Relaxed structures: Bi2Te3 on MoTe2

In the stack, the two sheets are strained by up to about 3% to share a cell.

The stack (Bi18Mo13Te53), relaxed in r2SCAN+rVV10:
84
Lattice="12.9428 0 0 -6.4714 11.2088 0 0 0 28.9108" pbc="T T F"
Te 7.461 0.288 7.019
Te 3.985 1.146 7.02
Te 0.503 2.014 7.008
Te 9.956 2.88 7.013
Te 6.471 3.737 7.024
Te 2.989 4.601 7.022
Te -0.495 5.467 7.021
Te 8.963 6.322 7.023
Te 5.474 7.182 7.019
Te 1.986 8.047 7.022
Te -1.493 8.907 7.025
Te -4.974 9.765 7.013
Te 4.475 10.632 7.006
Mo 9.455 0.869 8.783
Mo 5.972 1.727 8.803
Mo 2.495 2.584 8.793
Mo -0.989 3.451 8.786
Mo 8.464 4.313 8.8
Mo 4.978 5.173 8.804
Mo 1.497 6.037 8.804
Mo -1.989 6.897 8.806
Mo 7.463 7.754 8.796
Mo 3.977 8.623 8.791
Mo 0.495 9.488 8.804
Mo -2.988 10.341 8.799
Mo 6.471 11.205 8.775
Te 4.477 10.645 10.547
Te 7.472 0.298 10.577
Te 3.978 1.139 10.58
Te 0.502 1.998 10.552
Te 9.972 2.877 10.563
Te 6.475 3.738 10.587
Te 2.988 4.592 10.584
Te -0.49 5.454 10.581
Te 8.96 6.322 10.586
Te 5.465 7.193 10.578
Te 1.991 8.056 10.582
Te -1.497 8.909 10.589
Te -4.993 9.767 10.563
Te 0.304 2.676 14.329
Te 4.627 2.667 14.307
Te 8.922 2.658 14.319
Te -1.853 6.403 14.307
Te 2.466 6.393 14.308
Te 6.789 6.393 14.309
Te -3.986 10.14 14.319
Te 0.308 10.123 14.308
Te 4.628 10.119 14.333
Bi 0.313 0.169 16.078
Bi 4.622 0.169 16.065
Bi 8.93 0.169 16.072
Bi -1.847 3.91 16.071
Bi 2.471 3.912 16.069
Bi 6.779 3.905 16.067
Bi -4 7.637 16.065
Bi 0.309 7.645 16.061
Bi 4.626 7.639 16.07
Te 2.47 1.414 18.132
Te 6.785 1.417 18.136
Te 11.096 1.416 18.127
Te 0.309 5.149 18.132
Te 4.622 5.149 18.14
Te 8.936 5.156 18.136
Te -1.846 8.889 18.133
Te 2.466 8.886 18.131
Te 6.779 8.889 18.131
Bi 0.31 2.663 20.204
Bi 4.624 2.663 20.201
Bi 8.936 2.66 20.202
Bi -1.848 6.397 20.202
Bi 2.469 6.397 20.202
Bi 6.782 6.395 20.201
Bi -4.003 10.134 20.203
Bi 0.309 10.133 20.203
Bi 4.625 10.132 20.204
Te 0.309 0.169 21.945
Te 4.624 0.168 21.946
Te 8.939 0.171 21.946
Te -1.846 3.906 21.946
Te 2.467 3.905 21.946
Te 6.782 3.907 21.946
Te -4.004 7.643 21.945
Te 0.31 7.643 21.946
Te 4.623 7.645 21.946
